Relaxed structures from a DFT study of H on N's site in ScAl7N8 (Cm)

They can include metastable forms and reference structures, such as a clean host or a free molecule. Learned potentials proposed many of the starting structures, and made any amorphous part.

A periodic cell (Al28HN31Sc4, charge +2), relaxed in r2SCAN:
64
Lattice="-5.0116 6.3218 5.4805 5.0116 6.3218 -5.4805 -5.0257 6.3218 -5.484" pbc="T T T"
Al 0.019 11.041 -8.192
N -0.652 9.473 -7.426
Al -2.531 9.463 -7.317
Al -2.445 12.633 -7.305
N -0.538 12.633 -7.305
Al -2.532 15.802 -7.319
H 2.258 6.334 -5.462
Al -4.998 9.489 -5.477
N -3.063 9.483 -5.477
Sc -0.006 9.469 -5.495
N 2.075 9.456 -5.491
N -2.968 12.632 -5.493
Al -4.997 15.776 -5.479
N -3.063 15.782 -5.476
Al -2.477 11.068 -4.568
Al -2.478 14.196 -4.568
N -0.624 7.832 -4.482
N -5.565 7.957 -4.513
Al -2.509 7.97 -4.487
N -5.617 10.953 -4.498
N -0.599 11.142 -4.502
N -5.617 14.314 -4.498
N -5.566 17.308 -4.511
Al 2.636 8.05 -4.447
Al 0.019 11.048 -2.751
N -3.097 4.709 -2.707
N 1.936 4.75 -2.736
Al 0.022 4.757 -2.74
Al -4.994 7.904 -2.713
N -3.098 7.914 -2.707
Al 0.024 7.865 -2.74
N 1.938 7.871 -2.737
Al -5.002 11.028 -2.741
N -3.086 11.039 -2.728
Al -5.002 14.238 -2.742
N -3.085 14.228 -2.729
Al -2.447 12.633 -2.031
N -0.631 6.311 -1.948
N -5.665 9.471 -1.945
Al -7.498 12.633 -1.943
N -5.575 12.633 -1.861
N -0.609 12.634 -1.919
Al -2.429 3.149 -1.83
N -0.523 3.156 -1.833
Al -2.512 6.312 -1.842
Al -2.429 9.474 -1.83
N -0.524 9.466 -1.833
Al -4.992 6.31 0.023
N -3.037 6.311 0.009
Sc -0.018 6.312 -0.007
Sc -5.018 9.475 -0.015
N -2.939 9.486 -0.011
Sc -9.922 12.632 -0.02
N -7.788 12.634 -0.012
Al -5.722 12.633 0.004
Al -2.467 4.726 0.929
Al -2.467 7.893 0.929
N -5.611 7.802 0.978
Al -2.372 10.876 1.043
Al -7.522 10.975 0.993
N -5.637 11.112 0.998
N -3.095 4.733 2.735
Al -4.992 7.896 2.729
N -3.095 7.889 2.735

A periodic cell (Al28HN31Sc4), relaxed in r2SCAN:
64
Lattice="-5.0116 6.3218 5.4805 5.0116 6.3218 -5.4805 -5.0257 6.3218 -5.484" pbc="T T T"
Al 0.01 11.056 -8.192
Al -2.514 9.501 -7.35
N -0.637 9.488 -7.416
Al -2.433 12.657 -7.329
N -0.525 12.661 -7.308
Sc 4.961 6.355 -5.486
Sc 0.013 9.449 -5.487
N -2.999 9.503 -5.479
N 2.092 9.476 -5.473
N -2.923 12.648 -5.495
Sc -4.996 12.651 -5.478
Al -5.011 15.787 -5.479
N -3.087 15.78 -5.482
Al -4.94 9.517 -5.448
Al -2.444 14.225 -4.557
N -0.579 7.753 -4.513
Al -2.49 7.897 -4.538
Al 2.681 7.948 -4.531
N -5.491 8.056 -4.454
N -5.578 10.985 -4.484
Al -2.433 11.093 -4.545
N -0.556 11.149 -4.52
N -5.583 14.308 -4.489
N -5.553 17.289 -4.495
N 1.925 4.782 -2.784
Al 0.056 7.866 -2.755
Al 0.062 11.066 -2.765
N -3.121 4.724 -2.669
Al -0.002 4.761 -2.719
Al -4.953 7.949 -2.69
N -3.051 7.922 -2.718
N 1.967 7.894 -2.749
Al -4.972 11.071 -2.713
N -3.048 11.075 -2.717
Al -4.99 14.247 -2.731
N -3.066 14.237 -2.716
N -0.55 12.647 -1.991
N -0.613 6.332 -1.923
N -5.624 9.511 -1.896
N -0.496 9.476 -1.862
Al -7.519 12.657 -1.873
N -5.616 12.666 -1.869
Al -2.417 12.664 -1.863
Al -2.424 3.164 -1.812
N -0.506 3.161 -1.798
Al -2.498 6.322 -1.833
Al -7.513 9.489 -1.833
Al -2.4 9.486 -1.839
H -3.942 11.649 -0.24
Al -4.97 6.342 0.021
N -3.015 6.322 0.02
N -2.844 9.465 -0.014
Sc -4.936 9.593 0.023
Al -5.389 12.504 0.007
N -7.95 12.639 -0.013
Al -2.436 4.73 0.945
Al -2.431 7.908 0.94
Al -2.421 11.074 0.891
N -5.571 7.858 0.954
Al -7.627 11.025 0.98
N -5.806 11.077 1.102
N -3.059 4.744 2.743
Al -4.965 7.916 2.716
N -3.075 7.918 2.735

A periodic cell (Al28HN31Sc4, charge -2), relaxed in r2SCAN:
64
Lattice="-5.0116 6.3218 5.4805 5.0116 6.3218 -5.4805 -5.0257 6.3218 -5.484" pbc="T T T"
Al 0.042 11.038 -8.167
N -0.63 9.481 -7.377
Al -2.435 12.662 -7.356
Al -2.515 9.511 -7.344
N -0.528 12.656 -7.307
N -3.039 6.339 -5.486
Sc 0.077 9.373 -5.463
Al -5.022 9.51 -5.452
N -3.081 9.525 -5.494
N 2.161 9.578 -5.49
Sc -4.961 12.644 -5.465
N -2.893 12.656 -5.502
N -3.024 15.802 -5.466
Al -0.023 6.415 -5.445
Al -4.954 15.779 -5.441
Al 2.483 7.887 -4.643
Al -2.591 7.912 -4.534
N -5.604 8.033 -4.478
N -5.575 11.005 -4.464
Al -2.428 11.078 -4.548
N -0.543 11.131 -4.532
Al -2.415 14.224 -4.529
N -5.551 14.29 -4.466
N -0.767 7.858 -4.409
N -5.492 17.219 -4.434
N 1.95 4.789 -2.82
Al 0.046 11.093 -2.756
N -3.079 4.745 -2.687
Al 0.024 4.803 -2.749
Al -5.011 7.95 -2.716
N -3.118 7.931 -2.694
Al 0.011 7.9 -2.731
N 1.932 7.91 -2.737
Al -4.965 11.089 -2.692
N -3.047 11.063 -2.742
Al -4.957 14.232 -2.689
N -3.038 14.224 -2.697
N -0.567 12.676 -2.016
N -0.616 6.346 -1.896
N -5.634 9.517 -1.907
N -5.626 12.67 -1.85
Al -2.41 3.178 -1.823
N -0.499 3.193 -1.839
Al -2.507 6.342 -1.823
Al -7.516 9.496 -1.84
Al -2.414 9.494 -1.819
N -0.497 9.501 -1.812
Al -7.512 12.665 -1.81
Al -2.467 12.594 -1.663
H -3.784 11.551 -0.405
Al -4.97 6.343 0.026
N -3.017 6.332 0.034
N -2.85 9.391 0.004
Sc -4.926 9.646 0.013
Sc -0.148 12.63 -0.004
Al -2.348 11.051 0.785
N -5.548 7.882 0.943
Al -2.428 4.764 0.963
Al -2.414 7.892 0.965
Al -7.554 11.11 0.952
N -5.706 11.229 1.041
Al -4.96 7.92 2.715
N -3.064 7.919 2.749
N -3.068 4.761 2.758

A periodic cell (Al28HN31Sc4, charge -2, atomic moments summing to 0.8 μB), relaxed in r2SCAN:
64
Lattice="-5.0116 6.3218 5.4805 5.0116 6.3218 -5.4805 -5.0257 6.3218 -5.484" pbc="T T T"
Al 0.029 11.047 -8.184
N -0.623 9.481 -7.391
Al -2.441 12.658 -7.354
Al -2.508 9.487 -7.317
N -0.526 12.66 -7.309
N -3.041 6.338 -5.482
Sc 0.055 9.407 -5.469
N -3.049 9.501 -5.469
N 2.122 9.505 -5.466
Sc -4.966 12.651 -5.467
N -2.895 12.661 -5.5
Al -4.99 15.8 -5.454
N -3.051 15.82 -5.478
Al 0.004 6.325 -5.437
Al -4.997 9.502 -5.442
Al 2.532 7.786 -4.592
Al -2.427 11.082 -4.558
Al -2.419 14.251 -4.572
Al -2.542 7.893 -4.529
N -5.577 8.043 -4.464
N -5.577 11.001 -4.472
N -0.544 11.141 -4.539
N -5.566 14.299 -4.481
N -5.539 17.251 -4.454
N -0.681 7.814 -4.446
N -3.043 11.071 -2.763
Al 0.057 11.088 -2.767
N -3.049 14.267 -2.774
N -3.092 4.742 -2.677
N 1.926 4.74 -2.709
Al 0.012 4.783 -2.719
N -3.09 7.935 -2.693
Al 0.031 7.893 -2.728
N 1.936 7.926 -2.7
Al -4.994 7.953 -2.711
Al -4.959 11.09 -2.697
Al -4.963 14.242 -2.713
N -0.555 12.668 -2.042
N -0.621 6.344 -1.896
N -5.624 9.522 -1.904
Al -2.425 3.16 -1.813
N -0.514 3.172 -1.815
Al -2.507 6.34 -1.819
Al -7.511 9.505 -1.837
Al -2.414 9.515 -1.817
N -0.505 9.505 -1.832
Al -7.505 12.664 -1.811
N -5.607 12.676 -1.84
Al -2.458 12.675 -1.801
H -3.825 11.524 -0.419
N -3.016 6.33 0.034
Al -4.969 6.35 0.019
N -2.834 9.458 0.02
Sc -4.914 9.652 0.012
Sc -0.162 12.652 -0.012
N -5.546 7.889 0.932
Al -2.429 11.157 0.904
Al -2.433 4.734 0.956
Al -2.422 7.914 0.957
Al -7.571 11.099 0.959
N -5.729 11.194 1.067
Al -4.956 7.923 2.706
N -3.056 4.765 2.753
N -3.059 7.913 2.75

A periodic cell (Al28HN31Sc4, charge -4), relaxed in r2SCAN:
64
Lattice="-5.0116 6.3218 5.4805 5.0116 6.3218 -5.4805 -5.0257 6.3218 -5.484" pbc="T T T"
Al -0.01 11.001 -8.188
N -0.607 9.418 -7.379
Al -2.442 12.617 -7.391
Al -2.495 9.442 -7.321
N -0.526 12.624 -7.305
H 1.237 7.411 -5.95
Sc 0.119 9.257 -5.467
N -3.037 9.44 -5.482
Sc -4.93 12.624 -5.458
N -2.863 12.619 -5.506
N -3.097 15.777 -5.457
Al 0.125 6.214 -5.382
Al -4.979 9.475 -5.436
N 2.187 9.487 -5.438
Al -5.049 15.778 -5.442
Al -2.396 11.013 -4.597
N -0.512 11.051 -4.571
Al -2.408 14.216 -4.567
Al 2.576 7.728 -4.54
Al -2.554 7.831 -4.523
N -5.556 10.986 -4.47
N -5.566 14.255 -4.463
N -5.581 17.238 -4.458
N -0.708 7.731 -4.411
N -5.515 8.053 -4.425
N -3.037 10.987 -2.83
Al 0.069 11.034 -2.787
N -3.027 14.202 -2.777
Al 0.025 4.738 -2.72
N 1.921 4.685 -2.655
Al 0.026 7.843 -2.719
Al -4.977 7.924 -2.686
N -3.084 7.882 -2.67
Al -4.942 11.05 -2.686
Al -4.942 14.169 -2.686
N -3.125 4.693 -2.65
N 1.928 7.931 -2.642
N -0.522 12.613 -2.093
N -0.623 6.292 -1.873
N -5.622 9.49 -1.876
Al -2.415 3.1 -1.8
N -0.508 3.119 -1.81
Al -2.511 6.288 -1.804
Al -7.512 9.485 -1.796
Al -2.417 9.484 -1.814
N -0.512 9.464 -1.836
Al -7.508 12.617 -1.794
N -5.623 12.607 -1.841
Al -2.447 12.56 -1.761
Al -4.97 6.297 0.022
N -3.018 6.29 0.049
N -2.82 9.412 0.008
Sc -4.879 9.661 0.031
N -8.08 12.614 0.001
Sc -0.24 12.63 -0.012
Al -2.575 11.334 0.773
N -5.534 7.853 0.918
Al -2.412 4.708 0.968
Al -2.421 7.888 0.959
Al -7.625 11.055 0.973
N -5.811 11.105 1.108
Al -4.949 7.874 2.696
N -3.048 4.719 2.758
N -3.052 7.869 2.75

A periodic cell (Al28HN31Sc4, charge -3, atomic moments summing to 0.4 μB), relaxed in r2SCAN:
64
Lattice="-5.0116 6.3218 5.4805 5.0116 6.3218 -5.4805 -5.0257 6.3218 -5.484" pbc="T T T"
Al -0.007 11.003 -8.192
N -0.614 9.428 -7.381
Al -2.438 12.618 -7.363
Al -2.499 9.452 -7.319
N -0.527 12.622 -7.304
Al -2.506 15.786 -7.306
H 1.236 7.411 -5.916
Sc 0.105 9.281 -5.466
N -3.031 9.454 -5.472
Sc -4.948 12.627 -5.457
N -2.879 12.619 -5.498
N -3.09 15.765 -5.472
Al -4.968 9.482 -5.435
N 2.179 9.513 -5.449
Al -5.038 15.775 -5.442
Al 2.615 7.793 -4.618
Al -2.404 11.029 -4.564
N -0.522 11.06 -4.554
Al -2.417 14.208 -4.557
Al -2.541 7.835 -4.524
N -5.553 10.983 -4.465
N -5.57 14.264 -4.46
N -5.599 17.245 -4.466
N -0.694 7.725 -4.42
N -5.506 8.049 -4.429
N -3.035 11.015 -2.77
Al 0.064 11.032 -2.777
N -3.035 14.209 -2.761
N -3.123 4.696 -2.666
Al 0.017 4.734 -2.721
N 1.929 4.707 -2.695
Al 0.028 7.837 -2.726
Al -4.972 7.919 -2.685
N -3.079 7.883 -2.677
N 1.94 7.891 -2.717
Al -4.947 11.045 -2.687
Al -4.952 14.178 -2.686
N -0.537 12.607 -2.058
N -0.619 6.289 -1.88
N -5.629 9.481 -1.885
Al -2.413 3.118 -1.804
N -0.501 3.124 -1.808
Al -2.508 6.288 -1.81
Al -2.413 9.468 -1.816
N -0.505 9.454 -1.833
Al -7.503 12.614 -1.799
N -5.616 12.605 -1.838
Al -2.449 12.62 -1.735
Al -4.968 6.293 0.026
N -3.017 6.295 0.044
N -2.832 9.406 0.005
Sc -4.906 9.624 0.028
N -8.064 12.614 -0.001
Sc -0.188 12.637 -0.011
Al -4.942 12.53 0.077
Al -2.562 11.213 0.814
N -5.542 7.839 0.934
Al -2.412 4.72 0.968
Al -2.424 7.882 0.962
Al -7.616 11.048 0.964
N -5.799 11.098 1.097
Al -4.953 7.869 2.71
N -3.052 4.716 2.757
N -3.056 7.871 2.757

A periodic cell (Al28HN31Sc4, charge -1, atomic moments summing to 0.4 μB), relaxed in r2SCAN:
64
Lattice="-5.0116 6.3218 5.4805 5.0116 6.3218 -5.4805 -5.0257 6.3218 -5.484" pbc="T T T"
Al 0.035 11.05 -8.179
N -0.631 9.49 -7.395
Al -2.513 9.511 -7.347
Al -2.434 12.665 -7.343
N -0.525 12.662 -7.308
N -3.012 6.338 -5.485
Al -0.125 6.309 -5.461
Sc 4.9 6.331 -5.481
Sc 0.035 9.436 -5.47
N -3.039 9.518 -5.485
N 2.111 9.542 -5.477
Sc -4.978 12.648 -5.47
N -2.908 12.659 -5.498
Al -4.975 15.785 -5.455
N -3.046 15.799 -5.467
Al -4.98 9.516 -5.447
Al 2.572 7.925 -4.586
N -0.668 7.817 -4.46
Al -2.535 7.905 -4.539
N -5.563 8.049 -4.467
N -5.578 10.998 -4.469
Al -2.434 11.094 -4.543
N -0.554 11.153 -4.521
Al -2.43 14.228 -4.534
N -5.564 14.299 -4.476
N -5.52 17.25 -4.457
N 1.942 4.789 -2.808
Al 0.052 11.09 -2.754
N -3.09 4.739 -2.682
Al 0.014 4.789 -2.733
N -3.082 7.932 -2.71
Al 0.032 7.892 -2.737
N 1.947 7.91 -2.741
Al -4.983 7.953 -2.707
Al -4.966 11.084 -2.697
N -3.048 11.071 -2.731
Al -4.971 14.246 -2.71
N -3.051 14.231 -2.697
N -0.568 12.671 -1.998
N -0.613 6.345 -1.908
N -5.63 9.516 -1.904
Al -2.419 3.176 -1.813
N -0.502 3.184 -1.816
Al -2.501 6.338 -1.827
Al -7.513 9.498 -1.833
Al -2.408 9.495 -1.825
N -0.496 9.497 -1.832
Al -7.511 12.666 -1.825
N -5.614 12.677 -1.849
Al -2.454 12.629 -1.741
H -3.845 11.557 -0.37
N -3.017 6.329 0.028
Al -4.97 6.353 0.025
N -2.85 9.412 -0.001
Sc -4.931 9.623 0.015
Al -2.378 11.045 0.835
Al -2.433 4.755 0.96
N -5.56 7.877 0.953
Al -2.421 7.895 0.958
Al -7.575 11.086 0.961
N -5.735 11.179 1.062
Al -4.962 7.923 2.72
N -3.067 7.92 2.748
N -3.063 4.761 2.758

A periodic cell (Al28HN31Sc4, charge +1, atomic moments summing to 0.4 μB), relaxed in r2SCAN:
64
Lattice="-5.0116 6.3218 5.4805 5.0116 6.3218 -5.4805 -5.0257 6.3218 -5.484" pbc="T T T"
Al 0.053 11.031 -8.177
N -0.636 9.469 -7.411
Al -2.517 9.462 -7.316
Al -2.431 12.637 -7.306
N -0.517 12.636 -7.302
Sc -5.016 6.317 -5.462
N 2.09 9.42 -5.47
Al -4.963 9.5 -5.472
N -3.028 9.481 -5.474
Sc 0.009 9.458 -5.477
N -2.95 12.634 -5.487
Al -4.97 15.774 -5.473
N -3.035 15.786 -5.466
Al -2.459 11.067 -4.561
Al -2.463 14.198 -4.554
N -0.603 7.798 -4.498
Al -2.499 7.905 -4.519
N -5.496 8.022 -4.467
N -5.616 10.96 -4.512
N -0.581 11.14 -4.497
N -5.617 14.313 -4.511
N -5.512 17.258 -4.475
Al 2.691 7.985 -4.425
Al -5.009 11.027 -2.758
N -3.094 11.024 -2.75
Al -5.012 14.242 -2.757
N -3.064 4.709 -2.694
N 1.942 4.747 -2.715
Al 0.03 4.756 -2.74
Al -4.95 7.919 -2.692
N -3.056 7.912 -2.697
Al 0.033 7.867 -2.743
N 1.946 7.886 -2.707
Al 0.011 11.063 -2.734
N -3.096 14.233 -2.736
Al -2.536 12.624 -1.959
N -0.61 6.312 -1.941
N -5.647 9.481 -1.926
Al -7.522 12.636 -1.89
N -5.628 12.635 -1.92
N -0.667 12.632 -1.91
Al -2.422 3.137 -1.817
N -0.515 3.154 -1.826
Al -2.489 6.311 -1.833
Al -7.53 9.489 -1.827
Al -2.422 9.484 -1.821
N -0.515 9.468 -1.83
H -3.513 12.543 -0.406
Al -5.366 12.623 -0.057
Al -4.982 6.312 0.031
N -3.03 6.314 0.016
Sc 0 6.315 -0.001
Sc -5.005 9.486 0.007
N -2.923 9.53 0.007
N -7.907 12.632 -0.013
Al -2.465 4.716 0.939
Al -2.466 7.913 0.938
N -5.597 7.803 0.986
Al -7.519 11.037 0.967
Al -2.337 10.978 1.041
N -5.628 11.136 0.991
N -3.101 4.733 2.744
Al -5.003 7.882 2.747
N -3.103 7.893 2.742

A periodic cell (Al28HN31Sc4, charge +2), relaxed in r2SCAN:
64
Lattice="-5.0116 6.3218 5.4805 5.0116 6.3218 -5.4805 -5.0257 6.3218 -5.484" pbc="T T T"
Al -0.013 10.967 -8.258
N -0.642 9.448 -7.433
Al -2.511 9.456 -7.31
Al -2.393 12.645 -7.3
N -0.402 12.644 -7.302
Sc -5.024 6.324 -5.482
N -2.952 6.322 -5.472
Al 0.042 6.323 -5.459
N 1.985 6.323 -5.463
Al -4.968 9.499 -5.454
N -3.026 9.476 -5.461
Sc -0.027 9.481 -5.496
N 2.05 9.492 -5.477
N -2.982 12.646 -5.503
Al -4.969 15.791 -5.454
N -3.026 15.814 -5.462
Al -0.011 12.645 -5.369
Al 2.553 7.919 -4.563
N -0.582 7.793 -4.464
Al -2.47 7.88 -4.532
N -5.612 8.019 -4.517
N -5.584 11.024 -4.523
Al -2.492 11.074 -4.531
N -0.606 11.143 -4.48
Al -2.492 14.216 -4.53
N -5.585 14.266 -4.524
N -5.612 17.271 -4.517
Al 0.121 4.625 -2.812
Al -5.024 8 -2.777
Al 0.121 8.018 -2.81
N -3.099 4.716 -2.728
N 1.975 4.765 -2.712
N -3.099 7.929 -2.728
N 1.976 7.881 -2.712
N -3.079 11.048 -2.721
Al -4.982 11.081 -2.74
Al 0.028 11.09 -2.725
Al -4.982 14.209 -2.74
N -3.079 14.241 -2.72
H -0.409 6.325 -2.099
N -5.654 9.519 -1.954
N -0.627 12.645 -1.927
Al -2.45 3.16 -1.818
N -0.522 3.194 -1.811
Al -3.15 6.323 -1.82
Al -7.523 9.512 -1.83
Al -2.45 9.485 -1.818
N -0.522 9.452 -1.811
Al -7.462 12.645 -1.819
N -5.546 12.645 -1.81
Al -2.513 12.645 -1.843
Sc -0.04 6.323 -0.094
N -3.031 6.323 0.032
Sc -5.038 9.486 -0.018
N -2.961 9.475 0.004
Al -2.457 11.049 0.917
Al -7.481 11.087 0.949
Al -2.46 4.721 0.954
N -5.618 7.825 1.001
Al -2.46 7.924 0.954
N -5.593 11.174 1.016
N -3.08 4.759 2.755
Al -4.984 7.877 2.755
N -3.081 7.888 2.755

A periodic cell (Al28HN31Sc4), relaxed in r2SCAN:
64
Lattice="-5.0116 6.3218 5.4805 5.0116 6.3218 -5.4805 -5.0257 6.3218 -5.484" pbc="T T T"
Al 0.029 11.031 -8.218
N -0.599 9.457 -7.421
Al -2.489 9.448 -7.348
Al -2.466 12.608 -7.322
N -0.531 12.634 -7.317
Al -2.52 15.801 -7.327
Al 0.042 6.294 -5.453
Sc -0.022 9.447 -5.471
Al -4.978 9.477 -5.479
N -3.023 9.461 -5.49
N 2.055 9.463 -5.487
N -2.997 12.628 -5.504
Al -4.971 15.786 -5.465
N -3.019 15.798 -5.469
Al -2.484 7.869 -4.559
Al 2.547 7.896 -4.551
Al -2.491 11.069 -4.558
Al -2.484 14.187 -4.554
N -0.602 7.758 -4.451
N -5.614 7.993 -4.515
N -5.59 10.992 -4.536
N -0.602 11.137 -4.513
N -5.562 14.282 -4.504
N -5.575 17.275 -4.505
N 2.005 4.705 -2.759
Al -5.018 7.92 -2.756
N -3.117 7.919 -2.771
Al -4.981 11.046 -2.762
Al 0.044 11.086 -2.759
Al -4.962 14.213 -2.75
N -3.048 4.749 -2.718
Al 0.086 4.754 -2.717
Al 0.025 7.868 -2.712
N 1.937 7.871 -2.724
N -3.074 11.034 -2.739
N -3.06 14.228 -2.731
N -5.648 9.484 -1.957
N -0.616 12.635 -1.955
Al -2.499 12.629 -1.859
N -0.51 3.127 -1.833
Al -2.423 3.152 -1.831
Al -2.602 6.376 -1.822
Al -2.418 9.463 -1.847
N -0.49 9.508 -1.847
Al -7.444 12.629 -1.845
N -5.527 12.629 -1.821
H -1.228 7.342 -1.316
Sc -0.073 6.307 -0.176
Al -5 6.3 0.016
N -3.047 6.279 0.024
Sc -5.011 9.47 -0.014
N -2.927 9.453 -0.026
N -7.961 12.626 -0.021
N -3.016 12.62 0.006
Sc 0.002 12.633 -0.017
Al -2.455 4.7 0.936
Al -2.421 7.89 0.914
Al -2.433 11.016 0.92
Al -7.464 11.071 0.94
N -5.604 7.792 0.965
N -5.582 11.141 1.001
N -3.06 4.744 2.739
Al -4.967 7.868 2.721
N -3.054 7.865 2.728

A periodic cell (Al28HN31Sc4, charge -2), relaxed in r2SCAN:
64
Lattice="-5.0116 6.3218 5.4805 5.0116 6.3218 -5.4805 -5.0257 6.3218 -5.484" pbc="T T T"
Al -0.029 11.03 -8.218
N -0.626 9.444 -7.404
Al -2.511 9.454 -7.342
N -0.602 12.627 -7.326
Al -2.599 12.655 -7.336
Sc -0.019 9.434 -5.453
Al -4.975 9.48 -5.483
N -3.015 9.451 -5.475
N 2.062 9.477 -5.513
N -2.963 12.624 -5.478
Al -0.029 12.626 -5.487
Al -4.985 15.768 -5.492
N -3.021 15.798 -5.494
Al 0.038 6.307 -5.418
Al 2.594 7.93 -4.578
Al -2.488 11.071 -4.557
Al -2.496 14.183 -4.561
Al -2.465 7.855 -4.514
N -5.569 7.975 -4.533
N -5.581 10.967 -4.519
N -0.602 11.132 -4.514
N -5.586 14.285 -4.502
N -5.604 17.267 -4.519
N -0.577 7.763 -4.397
N -3.149 4.692 -2.767
N 1.973 4.69 -2.762
N 2.065 7.977 -2.799
Al -4.965 11.046 -2.768
Al 0.054 11.094 -2.768
Al -4.973 14.22 -2.757
Al -5.014 7.891 -2.74
N -3.11 7.862 -2.74
N -3.064 11.024 -2.733
N -3.07 14.225 -2.733
Al -0.002 4.842 -2.64
Al 0.145 7.822 -2.607
N -0.618 12.637 -1.964
Al -2.401 9.423 -1.852
Al -7.482 9.511 -1.871
N -5.6 9.494 -1.934
N -0.483 9.557 -1.856
Al -2.5 12.626 -1.863
N -0.499 3.087 -1.839
Al -2.415 3.177 -1.849
Al -2.464 6.238 -1.783
Al -7.434 12.638 -1.845
N -5.519 12.634 -1.808
H -1.173 7.356 -1.383
Sc -0.099 6.323 -0.274
Sc -5.011 9.483 0.015
N -2.935 9.454 -0.028
N -7.95 12.627 -0.022
N -3.014 12.632 0.005
Sc 0.012 12.615 -0.025
N -3.124 6.3 0.059
Al -2.435 4.726 0.902
Al -2.441 7.88 0.907
Al -2.453 11.015 0.928
Al -7.49 11.06 0.944
N -5.621 7.801 0.967
N -5.607 11.152 1.02
N -3.042 4.769 2.731
Al -4.969 7.864 2.717
N -3.058 7.863 2.734

A periodic cell (Al28HN31Sc4, charge -4), relaxed in r2SCAN:
64
Lattice="-5.0116 6.3218 5.4805 5.0116 6.3218 -5.4805 -5.0257 6.3218 -5.484" pbc="T T T"
Al -0.025 11.055 -8.233
N -0.593 9.468 -7.38
Al -2.47 9.474 -7.335
N -0.622 12.65 -7.338
Al -2.697 12.688 -7.309
N 2.016 6.32 -5.477
Al -4.943 9.505 -5.47
N -2.985 9.467 -5.475
N 2.05 9.48 -5.501
Al -0.063 12.668 -5.496
N -2.99 15.832 -5.491
Al 0.054 6.336 -5.388
Sc -0.008 9.46 -5.416
N -2.937 12.631 -5.433
Al 2.594 7.945 -4.581
N -5.568 7.97 -4.562
Al -2.511 14.203 -4.561
N -5.558 17.23 -4.555
Al -2.451 7.879 -4.5
Al -2.499 11.098 -4.537
N -0.607 11.169 -4.518
N -0.568 7.786 -4.384
N -5.522 10.913 -4.425
N -5.634 14.291 -4.445
N 2.06 4.674 -2.801
N -3.141 4.765 -2.772
Al -5.064 7.924 -2.752
N -3.177 7.957 -2.767
N 2.07 7.999 -2.825
Al 0.064 11.145 -2.79
Al -4.948 11.057 -2.72
N -3.06 11.072 -2.704
Al -4.963 14.241 -2.74
N -3.061 14.282 -2.715
Al 0.116 4.861 -2.63
Al 0.062 7.809 -2.467
N -0.606 12.683 -1.964
Al -7.5 9.524 -1.889
N -5.622 9.51 -1.907
Al -2.411 9.461 -1.85
N -0.536 9.658 -1.894
Al -2.487 12.671 -1.862
N -0.481 3.119 -1.842
Al -2.393 3.278 -1.817
Al -2.437 6.368 -1.797
Al -7.422 12.654 -1.848
N -5.509 12.655 -1.777
H -1.59 5.049 -0.929
Sc -0.194 6.326 -0.286
Al 0.063 9.324 -0.094
Sc -5.027 9.504 0.026
N -2.956 9.482 -0.029
Sc 0.027 12.601 -0.029
N -7.935 12.651 -0.02
N -3.18 6.394 0.076
Al -2.369 4.775 0.806
Al -2.463 7.918 0.927
Al -2.4 11.014 0.904
N -5.634 7.836 0.99
Al -7.469 11.092 0.958
N -5.58 11.178 1.041
N -3.031 4.804 2.705
Al -4.968 7.906 2.726
N -3.06 7.893 2.763

A periodic cell (Al28HN31Sc4, charge -3, atomic moments summing to 0.5 μB), relaxed in r2SCAN:
64
Lattice="-5.0116 6.3218 5.4805 5.0116 6.3218 -5.4805 -5.0257 6.3218 -5.484" pbc="T T T"
Al -0.041 11.031 -8.235
N -0.623 9.448 -7.405
Al -2.506 9.457 -7.357
Al -2.624 12.638 -7.334
N -0.602 12.631 -7.342
N -2.993 9.45 -5.484
Sc -0.03 9.441 -5.459
N 2.045 9.481 -5.518
Al -4.962 9.573 -5.538
N -2.939 12.644 -5.472
Al -0.039 12.625 -5.499
Al -4.968 15.764 -5.484
N -3.006 15.804 -5.491
Al 0.045 6.301 -5.402
Al 2.605 7.944 -4.588
N -5.558 8.02 -4.558
Al -2.498 11.082 -4.571
Al -2.497 14.183 -4.558
Al -2.463 7.858 -4.525
N -5.626 10.965 -4.465
N -0.605 11.131 -4.511
N -5.56 14.315 -4.468
N -5.59 17.285 -4.548
N -0.576 7.769 -4.416
N -3.171 4.68 -2.778
N 2.012 4.679 -2.801
Al -5.019 7.9 -2.758
N -3.118 7.858 -2.762
N 2.07 7.977 -2.81
Al -4.965 11.043 -2.753
Al 0.05 11.074 -2.766
N -3.06 11.011 -2.732
Al -4.964 14.219 -2.746
N -3.068 14.215 -2.728
Al 0.138 7.797 -2.622
Al 0.021 4.838 -2.55
N -0.615 12.617 -1.968
N -0.529 3.033 -1.873
Al -2.421 3.175 -1.856
Al -7.478 9.502 -1.867
N -5.597 9.489 -1.917
N -0.474 9.533 -1.858
Al -2.497 12.618 -1.869
Al -2.443 6.235 -1.8
Al -2.392 9.392 -1.849
Al -7.428 12.635 -1.847
N -5.515 12.631 -1.792
H -1.313 7.446 -1.218
Sc -0.14 6.278 -0.28
Sc -5.006 9.488 0.035
N -2.932 9.453 -0.034
N -7.945 12.626 -0.025
N -3.005 12.636 -0.002
N -3.138 6.287 0.057
Al -2.456 4.724 0.912
Al -2.407 7.87 0.878
Al -2.437 11.015 0.906
N -5.617 7.797 0.961
Al -7.475 11.065 0.954
N -5.591 11.153 1.05
N -3.054 4.762 2.746
Al -4.966 7.842 2.703
N -3.05 7.855 2.724
Sc -4.994 6.325 5.449
